Relaxed surfaces of Fe3Co2B5O15 (C2/c)

Miller indices refer to the conventional cell with roughly a = 26.5 Å, b = 4.6 Å, c = 7.1 Å, beta = 92.2°. A slab's termination, or an adsorbate's site, needn't be the most stable one. Unless it was free, the lattice is the bulk crystal's, which may come from another functional.

A (100) slab with H2O added as an adsorbate (20 B, 8 Co, 12 Fe, 2 H and 61 O atoms, net moment 2 μB), relaxed in r2SCAN+U with the first 36 atoms held:
103
Lattice="4.6321 7.1932 0 -4.6321 7.1932 0 0 0 26.5077" pbc="T T F"
O 1.452 4.35 5.891
O -1.458 7.945 5.89
O 3.174 7.943 5.89
O 1.451 11.542 5.89
O -1.026 3.465 6.513
O -3.613 7.062 6.514
O 1.019 7.062 6.515
O -1.026 10.659 6.514
B -2.244 7.052 6.569
B 2.388 7.051 6.57
B -2.395 10.649 6.57
B 2.237 10.648 6.569
Co -0.1 1.657 6.714
Co 0.093 5.254 6.716
Co -0.1 8.851 6.715
Co 0.094 12.448 6.715
O 1.57 2.514 7.371
O -1.577 6.109 7.369
O 3.055 6.11 7.371
O 1.571 9.706 7.37
O -0.708 1.349 8.553
O 0.702 4.947 8.554
O -0.709 8.543 8.553
O 0.702 12.14 8.553
B -0.001 0.453 9.322
O -1.378 4.047 9.293
B -0.006 4.049 9.322
Fe -2.295 5.856 9.289
Fe 2.337 5.856 9.288
O -3.26 7.643 9.294
B 0 7.646 9.322
O 1.373 7.644 9.294
Fe -2.344 9.452 9.288
Fe 2.289 9.453 9.288
O -1.378 11.24 9.294
B -0.005 11.243 9.322
O 0.683 3.163 10.114
O -0.689 6.761 10.115
O 3.945 6.761 10.119
O 0.682 10.358 10.117
O -3.005 5.563 11.2
O 1.628 5.56 11.192
O -1.637 9.156 11.198
O 2.998 9.158 11.19
Fe -0.005 2.884 12
B -2.322 4.68 12.006
O -0.943 4.681 12.001
B 2.313 4.681 11.999
Fe -0.004 6.478 12.002
O -3.699 8.272 12.013
B -2.32 8.277 12.006
O 0.935 8.278 11.997
B 2.314 8.278 11.995
Fe -0.004 10.077 12.007
O -0.94 11.875 12.003
Fe 0.002 13.662 12.013
O 1.629 3.801 12.804
O -1.635 7.398 12.814
O 3.001 7.397 12.802
O 1.624 10.996 12.814
O -0.684 2.606 13.871
O -3.944 6.165 13.928
O 0.684 6.209 13.881
O -0.692 9.808 13.899
B 0.003 1.729 14.668
O -1.365 5.316 14.716
B 0.015 5.307 14.684
O 3.243 5.317 14.72
Fe -2.336 7.092 14.714
Fe 2.292 7.107 14.687
O -3.256 8.919 14.73
B -0.004 8.912 14.68
O 1.367 8.905 14.692
Fe -2.312 10.715 14.715
Fe 2.328 10.707 14.725
B -0.017 12.502 14.746
O 0.733 4.429 15.444
O 3.928 8.021 15.433
O -0.709 8.012 15.45
O 0.674 11.624 15.558
O -1.623 3.205 16.543
O -3.036 6.837 16.645
O 1.564 6.846 16.636
O -1.559 10.457 16.698
Co -0.043 0.599 17.257
Co 0.027 4.085 17.309
Co -0.098 7.694 17.276
B -2.384 5.876 17.42
B 2.342 6.032 17.429
O 3.696 6.018 17.381
O 1.004 9.476 17.441
B 2.381 9.494 17.38
Co 0.054 11.269 17.391
O -1.017 5.866 17.519
B -2.204 9.491 17.496
O 1.065 2.325 17.583
O -3.111 4.934 18.119
O -1.45 8.542 18.125
O 3.173 8.638 18.098
O 1.643 5.173 18.286
H 2.294 4.667 18.814
O -0.646 11.125 19.051
H 0.018 11.519 19.635

A (100) slab with H2O added as an adsorbate (20 B, 8 Co, 12 Fe, 2 H and 61 O atoms, net moment 4 μB), relaxed in r2SCAN+U with the first 36 atoms held:
103
Lattice="4.6321 7.1932 0 -4.6321 7.1932 0 0 0 26.5077" pbc="T T F"
O 1.452 4.35 5.891
O -1.458 7.945 5.89
O 3.174 7.943 5.89
O 1.451 11.542 5.89
O -1.026 3.465 6.513
O -3.613 7.062 6.514
O 1.019 7.062 6.515
O -1.026 10.659 6.514
B -2.244 7.052 6.569
B 2.388 7.051 6.57
B -2.395 10.649 6.57
B 2.237 10.648 6.569
Co -0.1 1.657 6.714
Co 0.093 5.254 6.716
Co -0.1 8.851 6.715
Co 0.094 12.448 6.715
O 1.57 2.514 7.371
O -1.577 6.109 7.369
O 3.055 6.11 7.371
O 1.571 9.706 7.37
O -0.708 1.349 8.553
O 0.702 4.947 8.554
O -0.709 8.543 8.553
O 0.702 12.14 8.553
B -0.001 0.453 9.322
O -1.378 4.047 9.293
B -0.006 4.049 9.322
Fe -2.295 5.856 9.289
Fe 2.337 5.856 9.288
O -3.26 7.643 9.294
B 0 7.646 9.322
O 1.373 7.644 9.294
Fe -2.344 9.452 9.288
Fe 2.289 9.453 9.288
O -1.378 11.24 9.294
B -0.005 11.243 9.322
O 0.682 3.164 10.117
O -0.688 6.76 10.115
O 3.943 6.76 10.116
O 0.684 10.357 10.115
O -3.003 5.56 11.195
O 1.629 5.563 11.195
O -1.634 9.161 11.193
O 2.999 9.154 11.199
Fe -0.006 2.875 12.012
B -2.318 4.68 12.002
O -0.939 4.677 12.005
B 2.311 4.682 12.002
Fe -0.002 6.481 12.005
O -3.697 8.277 11.998
B -2.317 8.278 11.997
O 0.935 8.279 12.003
B 2.314 8.278 12.01
Fe -0.002 10.077 12.001
O -0.942 11.875 12.004
Fe -0.005 13.674 12.001
O 1.624 3.803 12.809
O -1.634 7.398 12.802
O 2.999 7.403 12.823
O 1.629 10.993 12.808
O -0.694 2.576 13.91
O -3.961 6.2 13.882
O 0.687 6.212 13.891
O -0.691 9.798 13.887
B 0.001 1.713 14.731
O -1.379 5.318 14.699
B -0.006 5.322 14.673
O 3.245 5.321 14.72
Fe -2.354 7.105 14.707
Fe 2.307 7.119 14.738
O -3.256 8.912 14.707
B 0 8.913 14.677
O 1.371 8.912 14.707
Fe -2.306 10.7 14.706
Fe 2.344 10.699 14.716
B -0.015 12.512 14.68
O 0.695 4.416 15.438
O 0.691 11.605 15.441
O -0.711 8.021 15.45
O 3.938 8.034 15.54
O -1.6 3.262 16.626
O -3.068 6.826 16.577
O 1.529 6.855 16.628
O -1.599 10.433 16.639
Co -0.047 0.539 17.344
Co 0.063 4.123 17.265
Co -0.098 7.736 17.272
Co 0.078 11.305 17.26
O 0.973 2.268 17.412
B -2.405 5.902 17.383
B 2.231 5.94 17.436
B -2.277 9.479 17.408
B 2.375 9.476 17.415
O -1.037 5.912 17.477
O 3.602 5.964 17.479
O 0.98 9.511 17.466
O -3.188 5.024 18.109
O 1.459 5.005 18.083
O -1.535 8.58 18.133
O 3.085 8.557 18.081
H -3.074 7.828 19.13
H -3.853 6.478 19.23
O -3.977 7.443 19.15

A (100) slab with H2O added as an adsorbate (20 B, 8 Co, 12 Fe, 2 H and 61 O atoms), relaxed in r2SCAN+U with the first 36 atoms held:
103
Lattice="4.6321 7.1932 0 -4.6321 7.1932 0 0 0 26.5077" pbc="T T F"
O 1.452 4.35 5.891
O -1.458 7.945 5.89
O 3.174 7.943 5.89
O 1.451 11.542 5.89
O -1.026 3.465 6.513
O -3.613 7.062 6.514
O 1.019 7.062 6.515
O -1.026 10.659 6.514
B -2.244 7.052 6.569
B 2.388 7.051 6.57
B -2.395 10.649 6.57
B 2.237 10.648 6.569
Co -0.1 1.657 6.714
Co 0.093 5.254 6.716
Co -0.1 8.851 6.715
Co 0.094 12.448 6.715
O 1.57 2.514 7.371
O -1.577 6.109 7.369
O 3.055 6.11 7.371
O 1.571 9.706 7.37
O -0.708 1.349 8.553
O 0.702 4.947 8.554
O -0.709 8.543 8.553
O 0.702 12.14 8.553
B -0.001 0.453 9.322
O -1.378 4.047 9.293
B -0.006 4.049 9.322
Fe -2.295 5.856 9.289
Fe 2.337 5.856 9.288
O -3.26 7.643 9.294
B 0 7.646 9.322
O 1.373 7.644 9.294
Fe -2.344 9.452 9.288
Fe 2.289 9.453 9.288
O -1.378 11.24 9.294
B -0.005 11.243 9.322
O 0.682 3.164 10.117
O -0.688 6.761 10.116
O 3.943 6.76 10.115
O 0.683 10.357 10.115
O -3.003 5.56 11.194
O 1.629 5.562 11.196
O -1.634 9.159 11.194
O 2.999 9.156 11.198
Fe -0.006 2.877 12.01
B -2.318 4.68 12
O -0.939 4.679 12.004
B 2.312 4.682 12.003
Fe -0.001 6.48 12.007
O -3.697 8.277 12.001
B -2.317 8.277 12
O 0.935 8.278 12.004
B 2.314 8.277 12.007
Fe -0.003 10.075 12
O -0.941 11.873 12.004
Fe -0.005 13.673 12
O 1.626 3.802 12.811
O -1.633 7.398 12.807
O 2.999 7.399 12.816
O 1.629 10.992 12.806
O -0.69 2.589 13.905
O -3.955 6.195 13.88
O 0.69 6.209 13.896
O -0.689 9.794 13.889
B -0.007 1.704 14.715
O -1.375 5.316 14.702
B -0.002 5.321 14.679
O 3.25 5.316 14.719
Fe -2.355 7.105 14.712
Fe 2.314 7.114 14.735
O -3.261 8.912 14.716
B 0.002 8.911 14.68
O 1.374 8.911 14.713
Fe -2.304 10.696 14.708
Fe 2.343 10.7 14.705
B -0.01 12.508 14.679
O 0.7 11.608 15.443
O 0.703 4.422 15.451
O -0.707 8.015 15.453
O 3.932 8.007 15.496
O -1.593 3.266 16.631
O -3.059 6.826 16.586
O -1.574 10.437 16.63
O 1.558 6.851 16.662
Co 0.081 4.12 17.278
Co -0.094 7.724 17.271
Co 0.071 11.319 17.264
Co -0.077 0.54 17.433
B -2.391 5.895 17.381
B -2.249 9.512 17.433
B 2.361 9.522 17.425
O 1.014 2.332 17.476
O -1.024 5.911 17.478
B 2.224 5.902 17.463
O 3.589 5.881 17.525
O 0.984 9.515 17.466
O -3.164 5.008 18.102
O 1.431 5.008 18.135
O -1.502 8.598 18.141
O 3.113 8.628 18.123
H -2.941 7.808 19.205
H -3.667 6.432 19.346
O -3.823 7.39 19.279

A (100) slab with NH3 added as an adsorbate (20 B, 8 Co, 12 Fe, 3 H, 1 N and 60 O atoms, net moment 2 μB), relaxed in r2SCAN+U with the first 36 atoms held:
104
Lattice="4.6321 7.1932 0 -4.6321 7.1932 0 0 0 26.5077" pbc="T T F"
O 1.452 4.35 5.891
O -1.458 7.945 5.89
O 3.174 7.943 5.89
O 1.451 11.542 5.89
O -1.026 3.465 6.513
O -3.613 7.062 6.514
O 1.019 7.062 6.515
O -1.026 10.659 6.514
B -2.244 7.052 6.569
B 2.388 7.051 6.57
B -2.395 10.649 6.57
B 2.237 10.648 6.569
Co -0.1 1.657 6.714
Co 0.093 5.254 6.716
Co -0.1 8.851 6.715
Co 0.094 12.448 6.715
O 1.57 2.514 7.371
O -1.577 6.109 7.369
O 3.055 6.11 7.371
O 1.571 9.706 7.37
O -0.708 1.349 8.553
O 0.702 4.947 8.554
O -0.709 8.543 8.553
O 0.702 12.14 8.553
B -0.001 0.453 9.322
O -1.378 4.047 9.293
B -0.006 4.049 9.322
Fe -2.295 5.856 9.289
Fe 2.337 5.856 9.288
O -3.26 7.643 9.294
B 0 7.646 9.322
O 1.373 7.644 9.294
Fe -2.344 9.452 9.288
Fe 2.289 9.453 9.288
O -1.378 11.24 9.294
B -0.005 11.243 9.322
O 0.682 3.164 10.117
O -0.689 6.76 10.115
O 3.944 6.761 10.117
O 0.683 10.357 10.115
O -3.003 5.559 11.197
O 1.627 5.561 11.192
O -1.634 9.157 11.194
O 2.999 9.158 11.198
Fe -0.008 2.875 12.008
B -2.318 4.681 12.005
O -0.94 4.677 12.009
B 2.312 4.682 11.997
Fe -0.003 6.482 12.003
O -3.698 8.279 12.004
B -2.319 8.277 12.001
O 0.937 8.278 12.003
B 2.316 8.276 12.005
Fe -0.004 10.074 12.002
O -0.942 11.874 12
Fe -0.002 13.673 12.008
O 1.625 3.801 12.805
O -1.635 7.397 12.807
O 3.002 7.398 12.812
O 1.628 10.994 12.813
O -0.695 2.584 13.912
O -3.946 6.202 13.898
O 0.682 6.199 13.878
O -0.688 9.807 13.885
B 0.002 1.712 14.719
O -1.381 5.319 14.726
B -0.008 5.321 14.673
O 3.26 5.304 14.711
Fe -2.33 7.117 14.724
Fe 2.299 7.105 14.728
O -3.256 8.916 14.718
B -0.019 8.903 14.685
O 1.36 8.912 14.723
Fe -2.299 10.7 14.69
Fe 2.329 10.69 14.708
B -0.003 12.507 14.685
O 0.696 4.419 15.442
O -0.736 8.024 15.444
O 3.947 8.013 15.511
O 0.706 11.611 15.461
O -1.612 3.254 16.647
O 1.653 6.796 16.573
O -1.579 10.43 16.648
O -3.074 6.854 16.672
Co 0.036 4.185 17.261
Co -0.014 7.671 17.297
Co 0.096 11.289 17.279
Co -0.088 0.523 17.375
O 0.934 2.389 17.429
B 2.256 5.881 17.419
B 2.36 9.504 17.44
B -2.342 9.605 17.439
B -2.419 5.9 17.469
O 3.628 5.857 17.546
O 0.992 9.489 17.526
O -1.057 5.92 17.569
O -3.181 4.979 18.14
O 1.438 5.028 18.119
O 3.115 8.59 18.138
O -1.631 8.737 18.286
H -2.285 8.206 18.788
N -4.034 7.439 19.254
H 0.356 13.664 19.474
H 0.006 0.842 19.833

A (100) slab with NH3 added as an adsorbate (20 B, 8 Co, 12 Fe, 3 H, 1 N and 60 O atoms, net moment 2 μB), relaxed in r2SCAN+U with the first 36 atoms held:
104
Lattice="4.6321 7.1932 0 -4.6321 7.1932 0 0 0 26.5077" pbc="T T F"
O 1.452 4.35 5.891
O -1.458 7.945 5.89
O 3.174 7.943 5.89
O 1.451 11.542 5.89
O -1.026 3.465 6.513
O -3.613 7.062 6.514
O 1.019 7.062 6.515
O -1.026 10.659 6.514
B -2.244 7.052 6.569
B 2.388 7.051 6.57
B -2.395 10.649 6.57
B 2.237 10.648 6.569
Co -0.1 1.657 6.714
Co 0.093 5.254 6.716
Co -0.1 8.851 6.715
Co 0.094 12.448 6.715
O 1.57 2.514 7.371
O -1.577 6.109 7.369
O 3.055 6.11 7.371
O 1.571 9.706 7.37
O -0.708 1.349 8.553
O 0.702 4.947 8.554
O -0.709 8.543 8.553
O 0.702 12.14 8.553
B -0.001 0.453 9.322
O -1.378 4.047 9.293
B -0.006 4.049 9.322
Fe -2.295 5.856 9.289
Fe 2.337 5.856 9.288
O -3.26 7.643 9.294
B 0 7.646 9.322
O 1.373 7.644 9.294
Fe -2.344 9.452 9.288
Fe 2.289 9.453 9.288
O -1.378 11.24 9.294
B -0.005 11.243 9.322
O 0.682 3.164 10.117
O -0.688 6.761 10.116
O 3.943 6.761 10.116
O 0.684 10.357 10.114
O -3.003 5.561 11.195
O 1.629 5.563 11.195
O -1.634 9.158 11.193
O 2.999 9.155 11.2
Fe -0.006 2.876 12.01
B -2.318 4.681 12.002
O -0.939 4.679 12.007
B 2.312 4.682 12.001
Fe 0 6.481 12.005
O -3.697 8.278 12.001
B -2.318 8.279 12
O 0.935 8.277 12.003
B 2.315 8.277 12.011
Fe -0.001 10.076 12
O -0.941 11.874 12.002
Fe -0.007 13.675 12.002
O 1.626 3.802 12.808
O -1.635 7.4 12.808
O 2.998 7.4 12.823
O 1.629 10.994 12.808
O -0.69 2.581 13.908
O -3.954 6.206 13.884
O 0.686 6.209 13.892
O -0.689 9.794 13.884
B -0.001 1.713 14.727
O -1.379 5.321 14.708
B -0.006 5.323 14.678
O 3.253 5.318 14.709
Fe -2.353 7.108 14.709
Fe 2.304 7.107 14.746
O -3.258 8.914 14.723
B 0 8.909 14.677
O 1.372 8.909 14.711
Fe -2.301 10.701 14.705
Fe 2.343 10.697 14.712
B -0.007 12.511 14.677
O 0.7 4.422 15.445
O -0.712 8.015 15.447
O 0.704 11.611 15.439
O 3.933 8.028 15.524
O -1.586 3.246 16.622
O -3.087 6.844 16.623
O 1.543 6.829 16.636
O -1.568 10.437 16.607
Co -0.05 0.522 17.35
Co 0.071 4.123 17.269
Co -0.102 7.727 17.27
Co 0.07 11.31 17.255
B -2.414 5.9 17.413
B -2.248 9.528 17.425
B 2.38 9.476 17.401
O 1.02 2.368 17.48
O 3.564 5.834 17.496
O -1.047 5.92 17.48
B 2.205 5.885 17.452
O 1 9.493 17.457
O -3.175 4.994 18.11
O -1.491 8.622 18.133
O 3.108 8.563 18.099
O 1.401 5.025 18.154
N -4.08 7.433 19.191
H -3.143 7.828 19.287
H -4.068 6.437 19.389
H -0.114 0.735 19.772

A (100) slab with NH3 added as an adsorbate (20 B, 8 Co, 12 Fe, 3 H, 1 N and 60 O atoms), relaxed in r2SCAN+U with the first 36 atoms held:
104
Lattice="4.6321 7.1932 0 -4.6321 7.1932 0 0 0 26.5077" pbc="T T F"
O 1.452 4.35 5.891
O -1.458 7.945 5.89
O 3.174 7.943 5.89
O 1.451 11.542 5.89
O -1.026 3.465 6.513
O -3.613 7.062 6.514
O 1.019 7.062 6.515
O -1.026 10.659 6.514
B -2.244 7.052 6.569
B 2.388 7.051 6.57
B -2.395 10.649 6.57
B 2.237 10.648 6.569
Co -0.1 1.657 6.714
Co 0.093 5.254 6.716
Co -0.1 8.851 6.715
Co 0.094 12.448 6.715
O 1.57 2.514 7.371
O -1.577 6.109 7.369
O 3.055 6.11 7.371
O 1.571 9.706 7.37
O -0.708 1.349 8.553
O 0.702 4.947 8.554
O -0.709 8.543 8.553
O 0.702 12.14 8.553
B -0.001 0.453 9.322
O -1.378 4.047 9.293
B -0.006 4.049 9.322
Fe -2.295 5.856 9.289
Fe 2.337 5.856 9.288
O -3.26 7.643 9.294
B 0 7.646 9.322
O 1.373 7.644 9.294
Fe -2.344 9.452 9.288
Fe 2.289 9.453 9.288
O -1.378 11.24 9.294
B -0.005 11.243 9.322
O 0.682 3.164 10.117
O -0.688 6.761 10.116
O 3.943 6.76 10.115
O 0.683 10.357 10.115
O -3.002 5.559 11.195
O 1.629 5.562 11.196
O -1.634 9.159 11.195
O 2.999 9.156 11.197
Fe -0.006 2.877 12.009
B -2.318 4.68 12.003
O -0.938 4.679 12.005
B 2.312 4.682 12.003
Fe -0.002 6.48 12.007
O -3.696 8.278 12.003
B -2.316 8.277 12.002
O 0.935 8.278 12.003
B 2.314 8.277 12.005
Fe -0.002 10.076 12
O -0.941 11.874 12.005
Fe -0.003 13.674 12
O 1.626 3.802 12.811
O -1.632 7.398 12.808
O 2.999 7.399 12.813
O 1.63 10.993 12.81
O -0.69 2.589 13.903
O -3.956 6.198 13.88
O 0.69 6.205 13.895
O -0.692 9.796 13.889
B -0.011 1.702 14.715
O -1.374 5.314 14.707
B -0.003 5.319 14.68
O 3.25 5.318 14.725
Fe -2.353 7.102 14.718
Fe 2.312 7.119 14.73
O -3.265 8.912 14.724
B 0.001 8.912 14.679
O 1.372 8.912 14.706
Fe -2.306 10.695 14.705
Fe 2.346 10.695 14.713
B -0.01 12.51 14.677
O 0.7 11.607 15.438
O 0.701 4.419 15.454
O -0.707 8.019 15.454
O 3.92 8.014 15.497
O -1.58 3.259 16.642
O -3.028 6.815 16.593
O 1.55 6.851 16.65
O -1.592 10.445 16.638
Co 0.071 4.123 17.273
Co -0.094 7.728 17.273
Co 0.086 11.314 17.256
Co -0.061 0.527 17.434
B -2.38 5.889 17.398
B -2.246 9.498 17.432
O 0.973 9.524 17.444
O 1.005 2.293 17.478
O -1.01 5.903 17.513
B 2.22 5.926 17.461
O 3.598 5.941 17.522
B 2.359 9.521 17.456
O -3.168 5.001 18.101
O 1.456 5.002 18.125
O -1.483 8.611 18.143
O 3.066 8.651 18.198
N -3.97 7.457 19.386
H -3.023 7.827 19.444
H -3.963 6.475 19.636
H 0.04 0.785 19.993

A (100) slab with NH3 added as an adsorbate (20 B, 8 Co, 12 Fe, 3 H, 1 N and 60 O atoms, net moment 4 μB), relaxed in r2SCAN+U with the first 36 atoms held:
104
Lattice="4.6321 7.1932 0 -4.6321 7.1932 0 0 0 26.5077" pbc="T T F"
O 1.452 4.35 5.891
O -1.458 7.945 5.89
O 3.174 7.943 5.89
O 1.451 11.542 5.89
O -1.026 3.465 6.513
O -3.613 7.062 6.514
O 1.019 7.062 6.515
O -1.026 10.659 6.514
B -2.244 7.052 6.569
B 2.388 7.051 6.57
B -2.395 10.649 6.57
B 2.237 10.648 6.569
Co -0.1 1.657 6.714
Co 0.093 5.254 6.716
Co -0.1 8.851 6.715
Co 0.094 12.448 6.715
O 1.57 2.514 7.371
O -1.577 6.109 7.369
O 3.055 6.11 7.371
O 1.571 9.706 7.37
O -0.708 1.349 8.553
O 0.702 4.947 8.554
O -0.709 8.543 8.553
O 0.702 12.14 8.553
B -0.001 0.453 9.322
O -1.378 4.047 9.293
B -0.006 4.049 9.322
Fe -2.295 5.856 9.289
Fe 2.337 5.856 9.288
O -3.26 7.643 9.294
B 0 7.646 9.322
O 1.373 7.644 9.294
Fe -2.344 9.452 9.288
Fe 2.289 9.453 9.288
O -1.378 11.24 9.294
B -0.005 11.243 9.322
O 0.682 3.164 10.117
O -0.688 6.76 10.116
O 3.943 6.76 10.115
O 0.684 10.357 10.114
O -3.002 5.56 11.195
O 1.629 5.564 11.195
O -1.634 9.159 11.194
O 2.999 9.154 11.199
Fe -0.006 2.874 12.012
B -2.317 4.679 12.002
O -0.938 4.677 12.006
B 2.312 4.683 12.001
Fe -0.002 6.481 12.006
O -3.697 8.277 11.999
B -2.317 8.277 11.999
O 0.935 8.278 12.002
B 2.314 8.277 12.009
Fe -0.002 10.076 11.998
O -0.942 11.874 12.003
Fe -0.004 13.674 12
O 1.625 3.802 12.807
O -1.634 7.397 12.806
O 2.999 7.401 12.821
O 1.63 10.992 12.807
O -0.692 2.575 13.91
O -3.959 6.201 13.882
O 0.689 6.211 13.891
O -0.69 9.796 13.884
B -0.001 1.708 14.731
O -1.378 5.318 14.703
B -0.005 5.323 14.672
O 3.248 5.319 14.717
Fe -2.357 7.104 14.715
Fe 2.313 7.118 14.738
O -3.256 8.911 14.711
B 0 8.911 14.674
O 1.372 8.911 14.706
Fe -2.304 10.697 14.701
Fe 2.345 10.695 14.711
B -0.013 12.511 14.676
O 0.698 4.416 15.437
O -0.712 8.019 15.447
O 0.696 11.605 15.435
O 3.94 8.026 15.536
O -1.591 3.253 16.626
O -3.066 6.828 16.6
O 1.534 6.85 16.628
O -1.596 10.439 16.631
Co 0.065 4.122 17.256
Co -0.099 7.731 17.266
Co 0.079 11.306 17.251
Co -0.044 0.531 17.357
O 0.984 2.278 17.423
B -2.405 5.894 17.395
B 2.227 5.928 17.433
B -2.268 9.487 17.409
B 2.374 9.48 17.419
O -1.035 5.902 17.483
O 3.597 5.949 17.487
O 0.985 9.51 17.46
O -3.181 5 18.102
O 1.454 5.003 18.095
O -1.508 8.598 18.127
O 3.087 8.575 18.111
N -4.085 7.458 19.163
H -3.146 7.842 19.268
H -4.085 6.465 19.376
H -0.121 0.769 19.736

A (100) slab (20 B, 8 Co, 12 Fe and 60 O atoms), relaxed in r2SCAN+U with the first 36 atoms held:
100
Lattice="4.6321 7.1932 0 -4.6321 7.1932 0 0 0 26.5077" pbc="T T F"
O 1.452 4.35 5.891
O -1.458 7.945 5.89
O 3.174 7.943 5.89
O 1.451 11.542 5.89
O -1.026 3.465 6.513
O -3.613 7.062 6.514
O 1.019 7.062 6.515
O -1.026 10.659 6.514
B -2.244 7.052 6.569
B 2.388 7.051 6.57
B -2.395 10.649 6.57
B 2.237 10.648 6.569
Co -0.1 1.657 6.714
Co 0.093 5.254 6.716
Co -0.1 8.851 6.715
Co 0.094 12.448 6.715
O 1.57 2.514 7.371
O -1.577 6.109 7.369
O 3.055 6.11 7.371
O 1.571 9.706 7.37
O -0.708 1.349 8.553
O 0.702 4.947 8.554
O -0.709 8.543 8.553
O 0.702 12.14 8.553
B -0.001 0.453 9.322
O -1.378 4.047 9.293
B -0.006 4.049 9.322
Fe -2.295 5.856 9.289
Fe 2.337 5.856 9.288
O -3.26 7.643 9.294
B 0 7.646 9.322
O 1.373 7.644 9.294
Fe -2.344 9.452 9.288
Fe 2.289 9.453 9.288
O -1.378 11.24 9.294
B -0.005 11.243 9.322
O 0.683 3.164 10.115
O -0.688 6.76 10.115
O 3.943 6.76 10.116
O 0.683 10.357 10.115
O -3.004 5.56 11.196
O 1.628 5.561 11.196
O -1.634 9.157 11.195
O 2.998 9.157 11.195
Fe -0.003 2.883 12.004
B -2.32 4.681 12.003
O -0.94 4.681 12.003
B 2.312 4.681 12.003
Fe -0.003 6.479 12.004
O -3.698 8.277 12.003
B -2.319 8.277 12.003
O 0.934 8.278 12.003
B 2.314 8.278 12.003
Fe -0.003 10.076 12.003
O -0.94 11.874 12.003
Fe -0.003 13.672 12.004
O 1.628 3.801 12.811
O -1.634 7.398 12.81
O 2.998 7.398 12.81
O 1.628 10.994 12.811
O -0.689 2.601 13.891
O -3.949 6.198 13.89
O 0.683 6.198 13.891
O -0.689 9.795 13.89
B 0 1.716 14.684
O -1.378 5.314 14.712
B -0.005 5.312 14.684
O 3.254 5.315 14.712
Fe -2.343 7.102 14.719
Fe 2.289 7.102 14.718
O -3.26 8.911 14.712
B -0.001 8.909 14.684
O 1.372 8.911 14.712
Fe -2.295 10.699 14.72
Fe 2.337 10.699 14.719
B -0.006 12.505 14.684
O 0.702 4.415 15.453
O -0.708 8.011 15.452
O 3.924 8.012 15.453
O 0.702 11.608 15.453
O -1.577 3.252 16.637
O -3.061 6.849 16.635
O 1.571 6.85 16.637
O -1.577 10.444 16.636
Co -0.1 0.511 17.291
Co 0.094 4.107 17.292
Co -0.1 7.704 17.291
Co 0.094 11.299 17.293
B -2.394 5.907 17.436
B 2.238 5.907 17.437
B -2.243 9.502 17.437
B 2.389 9.503 17.437
O 1.02 2.299 17.492
O -1.026 5.897 17.491
O 3.606 5.898 17.492
O 1.021 9.493 17.493
O -3.181 5.014 18.115
O 1.453 5.013 18.115
O -1.458 8.608 18.116
O 3.176 8.61 18.116
